Relaxed point defects in BiGaO3 (R3c)

Each is one defect in a periodic cell, named by the atoms that it adds and removes. Nearby atoms may have rearranged, and its site needn't be the most stable one. Unless it was free, the lattice is the bulk crystal's, which may come from another functional.

Bi in place of one O atom (Bi13Ga12O35, charge +5), loosely relaxed in r2SCAN:
60
Lattice="5.5283 -6.3835 -4.5817 -2.7641 7.9794 -4.5817 5.5283 6.3835 4.5817" pbc="T T T"
O 4.047 2.801 -7.453
O 3.082 0.282 -7.433
Ga 2.541 1.559 -6.055
O 4.206 5.306 -5.365
O 5.132 -1.453 -5.265
O 4.239 1.043 -5.179
O 2.572 3.293 -5.189
O 1.647 5.904 -5.21
Bi 4.743 3.24 -5.003
Bi 5.641 -6.09 -4.494
Bi 7.431 2.617 -4.201
Ga 5.499 -0.022 -3.862
Ga 2.581 4.816 -3.812
Ga 8.386 5.166 -3.818
O 3.266 6.369 -3.052
O 6.818 -1.106 -2.965
O 5.945 1.669 -2.977
O 3.98 3.666 -2.988
O 0.979 4.304 -2.957
O 1.381 8.385 -2.993
O 3.002 -3.039 -2.858
O 3.931 -0.575 -2.907
O 0.151 1.744 -2.855
O 6.789 4.226 -2.824
O 6.842 8.569 -2.816
O 3.859 9.042 -2.777
Bi 5.451 -2.955 -2.453
Bi 2.759 1.57 -2.344
Bi 5.551 6.216 -2.313
Bi -0.075 6.488 -2.344
Bi 8.632 1.305 -1.961
Ga 2.869 7.684 -1.848
Ga 5.609 3.117 -1.579
Ga 8.431 -1.748 -1.534
Ga 2.756 -1.547 -1.482
Ga 0.107 3.275 -1.52
O 4.306 1.964 -0.749
O 1.71 2.704 -0.661
O 1.456 6.933 -0.719
O 1.658 11.74 -0.688
O 2.415 0.126 -0.596
O 5.209 4.763 -0.628
O 4.285 7.388 -0.591
O 4.248 11.64 -0.63
O 8.206 -0.129 -0.461
O 9.897 2.214 -0.476
O 7.171 2.408 -0.54
O 6.919 6.814 -0.545
Bi 5.601 0.055 -0.17
Bi 2.807 4.764 -0.049
Bi 8.283 4.773 -0.02
Bi 5.428 9.582 -0.049
Ga 2.902 1.612 0.72
Ga 5.525 6.444 0.77
Ga 8.236 1.619 1
O 3.841 10.052 1.415
O 3.236 3.298 1.553
O 6.802 5.329 1.708
O 4.022 5.723 1.762
Bi 5.659 3.402 2.052

Bi in place of one O atom (Bi13Ga12O35, charge +2, atomic moments summing to 0.9 μB), loosely relaxed in r2SCAN:
60
Lattice="5.5283 -6.3835 -4.5817 -2.7641 7.9794 -4.5817 5.5283 6.3835 4.5817" pbc="T T T"
O 3.256 0.192 -7.497
O 3.853 2.74 -7.404
Ga 2.696 1.586 -6.218
O 5.253 -1.579 -5.207
O 4.29 0.784 -5.192
O 2.35 3.191 -5.158
O 4.165 5.207 -5.194
O 1.59 5.789 -5.186
O 7.007 5.955 -4.862
Bi 2.98 -1.418 -4.683
Bi 0.007 3.233 -4.657
Bi 4.687 2.926 -4.466
Ga 5.633 -0.06 -3.777
Ga 2.65 4.896 -3.773
Ga 8.413 4.95 -3.673
O 3.021 6.552 -2.976
O 6.799 8.318 -2.982
O 6.849 -1.186 -2.866
O 4.016 -0.689 -2.882
O 0.421 1.722 -2.937
O 1.065 4.264 -2.934
O 1.179 8.553 -2.858
O 3.93 8.992 -2.947
O 5.74 1.633 -2.838
O 6.791 4.224 -2.825
O 3.902 3.947 -2.581
Bi 5.68 6.205 -2.425
Bi 5.557 -3.095 -2.324
Bi 8.289 1.541 -2.34
Bi 0.103 6.385 -2.293
Bi 2.741 1.561 -2.216
Ga 0.003 3.159 -1.567
Ga 5.574 3.18 -1.55
Ga 2.785 -1.582 -1.465
Ga 8.312 -1.628 -1.499
Ga 3.019 7.71 -1.509
Bi 1.607 9.893 -1.115
O 7.884 0.061 -0.651
O 9.759 2.005 -0.665
O 7.073 6.748 -0.714
O 2.485 0.098 -0.568
O 1.623 2.635 -0.618
O 1.531 6.809 -0.584
O 4.555 7.343 -0.601
O 4.177 11.664 -0.622
O 4.249 2.138 -0.534
O 7.092 2.566 -0.55
O 5.315 4.761 -0.42
Bi 5.543 0.112 -0.066
Bi 2.928 4.687 -0.016
Ga 8.358 1.506 0.704
Ga 2.663 1.631 0.777
Ga 5.585 6.425 0.759
Bi 6.112 3.347 1.585
O 4.012 9.993 1.63
O 8.396 3.211 1.69
O 3.098 3.299 1.705
O 6.948 5.447 1.726
O 3.975 5.876 1.752
Bi 5.5 6.314 4.46

Bi in place of one O atom (Bi13Ga12O35, charge +4, atomic moments summing to 0.8 μB), loosely relaxed in r2SCAN:
60
Lattice="5.5283 -6.3835 -4.5817 -2.7641 7.9794 -4.5817 5.5283 6.3835 4.5817" pbc="T T T"
O 3.998 2.775 -7.484
O 3.048 0.257 -7.445
Ga 2.569 1.571 -6.062
O 4.172 5.294 -5.338
O 7.168 5.571 -5.26
O 5.16 -1.434 -5.245
O 4.254 1.038 -5.211
O 2.585 3.286 -5.185
O 1.605 5.87 -5.205
O 4.496 -4.087 -4.908
Bi 4.837 3.233 -4.936
Bi 5.629 -6.153 -4.506
Bi 7.567 2.438 -4.134
Ga 5.482 -0.047 -3.85
Ga 2.627 4.834 -3.836
Ga 8.318 5.105 -3.804
O 3.268 6.406 -3.076
O 6.83 -1.113 -2.956
O 5.821 1.675 -3.033
O 3.991 3.696 -2.967
O 1.321 8.34 -3.042
O 3.912 -0.586 -2.897
O 6.778 4.196 -2.903
O 1.046 4.299 -2.937
O 3.783 9.068 -2.86
O 2.995 -3.058 -2.839
O 0.189 1.733 -2.849
O 6.789 8.541 -2.798
Bi 5.439 -3.043 -2.447
Bi 2.789 1.587 -2.353
Bi -0.098 6.468 -2.358
Bi 5.554 6.261 -2.332
Bi 8.794 1.33 -1.879
Ga 2.826 7.734 -1.894
Ga 5.631 3.121 -1.601
Ga 8.346 -1.707 -1.537
Ga 2.733 -1.565 -1.491
Ga 0.142 3.301 -1.495
O 1.467 6.895 -0.751
O 4.321 1.978 -0.74
O 1.762 2.717 -0.674
O 4.294 7.405 -0.652
O 2.378 0.123 -0.624
O 7.229 2.473 -0.582
O 5.242 4.768 -0.642
O 4.21 11.619 -0.613
O 6.942 6.816 -0.55
O 8.096 -0.127 -0.415
Bi 5.589 0.029 -0.221
Bi 2.826 4.778 -0.055
Bi 8.271 4.747 -0.019
Bi 5.459 9.636 -0.01
Ga 2.873 1.609 0.711
Ga 5.541 6.444 0.742
Ga 8.192 1.611 1.014
O 3.929 10.11 1.517
O 3.188 3.28 1.579
O 6.796 5.307 1.696
O 4.035 5.685 1.704
Bi 5.565 3.435 2.095

Bi in place of one Ga atom (Bi13Ga11O36, charge +2), loosely relaxed in r2SCAN:
60
Lattice="5.5283 -6.3835 -4.5817 -2.7641 7.9794 -4.5817 5.5283 6.3835 4.5817" pbc="T T T"
O 3.25 0.104 -7.622
O 3.815 2.743 -7.635
Bi 2.761 1.59 -6.192
O 5.253 -1.518 -5.199
O 4.5 1.073 -5.209
O 2.36 3.372 -5.232
O 4.227 5.305 -5.185
O 7.17 5.827 -5.199
O 1.614 5.876 -5.199
Bi 5.594 3.268 -4.577
Ga 5.549 0.021 -3.813
Ga 2.754 4.8 -3.843
Ga 8.306 4.793 -3.829
O 6.749 8.301 -3.03
O 3.118 -3.156 -2.914
O 6.821 -1.075 -2.876
O 3.939 -0.6 -2.927
O 0.348 1.642 -2.906
O 5.861 1.715 -2.914
O 4.067 3.733 -2.914
O 1.14 4.21 -2.942
O 6.697 4.267 -2.889
O 2.987 6.459 -2.876
O 1.256 8.475 -2.905
O 3.898 8.995 -2.895
Bi 5.531 -2.968 -2.359
Bi 2.772 1.612 -2.32
Bi 8.285 1.576 -2.322
Bi 0.209 6.301 -2.344
Bi 5.325 6.262 -2.34
Ga 2.75 -1.593 -1.533
Ga 8.307 -1.585 -1.506
Ga 0.015 3.182 -1.53
Ga 5.533 3.171 -1.514
Ga 2.76 8.005 -1.505
O 2.394 0.098 -0.657
O 1.66 2.649 -0.659
O 7.953 0.102 -0.628
O 4.247 2.048 -0.62
O 9.79 2.047 -0.623
O 7.152 2.628 -0.606
O 5.154 4.835 -0.599
O 6.958 6.724 -0.641
O 1.497 6.87 -0.588
O 4.366 7.381 -0.607
O 2.454 9.663 -0.59
O 4.258 11.607 -0.641
Bi 5.5 0.044 -0.018
Bi 8.324 4.682 -0.012
Bi 2.767 4.785 -0.005
Bi 5.422 9.568 -0.017
Ga 2.768 1.619 0.744
Ga 8.267 1.567 0.747
Ga 5.507 6.35 0.78
O 3.065 3.288 1.677
O 6.812 5.206 1.658
O 3.91 5.821 1.708
O 4.052 10.046 1.681
Bi 5.53 3.181 2.254
Bi 5.517 6.405 4.323

Bi in place of one Ga atom (Bi13Ga11O36, charge +1, atomic moments summing to 0.9 μB), loosely relaxed in r2SCAN:
60
Lattice="5.5283 -6.3835 -4.5817 -2.7641 7.9794 -4.5817 5.5283 6.3835 4.5817" pbc="T T T"
O 3.824 2.766 -7.653
O 3.266 0.085 -7.641
Bi 2.761 1.589 -6.094
O 5.266 -1.526 -5.202
O 4.642 1.071 -5.181
O 2.312 3.511 -5.219
O 4.235 5.328 -5.187
O 7.161 5.812 -5.206
O 1.607 5.957 -5.205
Bi 5.606 3.279 -4.576
Ga 5.558 0.029 -3.811
Ga 2.753 4.813 -3.842
Ga 8.316 4.794 -3.831
O 6.72 8.295 -3.041
O 3.133 -3.166 -2.908
O 6.821 -1.054 -2.876
O 3.922 -0.579 -2.945
O 0.362 1.638 -2.914
O 5.887 1.727 -2.896
O 4.06 3.712 -2.928
O 1.129 4.217 -2.942
O 6.707 4.269 -2.873
O 2.99 6.467 -2.891
O 1.253 8.484 -2.908
O 3.891 9.008 -2.886
Bi 5.53 -2.978 -2.355
Bi 2.756 1.608 -2.323
Bi 8.29 1.572 -2.326
Bi 0.2 6.32 -2.327
Bi 5.356 6.257 -2.33
Ga 2.737 -1.587 -1.545
Ga 8.308 -1.58 -1.519
Ga 0.013 3.185 -1.542
Ga 5.522 3.155 -1.516
Ga 2.778 8.001 -1.512
O 2.38 0.099 -0.67
O 1.661 2.656 -0.684
O 4.269 11.579 -0.658
O 7.947 0.108 -0.646
O 4.233 2.028 -0.629
O 9.783 2.064 -0.629
O 7.145 2.633 -0.591
O 5.088 4.788 -0.598
O 6.882 6.59 -0.61
O 1.561 6.848 -0.586
O 4.372 7.384 -0.618
O 2.447 9.654 -0.583
Bi 5.492 0.034 -0.027
Bi 8.33 4.661 -0.02
Bi 2.758 4.791 -0.028
Bi 5.432 9.576 -0.027
Ga 2.756 1.625 0.738
Ga 8.264 1.557 0.749
Ga 5.512 6.337 0.782
O 3.061 3.293 1.67
O 6.806 5.163 1.662
O 3.907 5.827 1.695
O 4.056 10.039 1.676
Bi 5.52 3.173 2.25
Bi 5.51 6.409 4.398
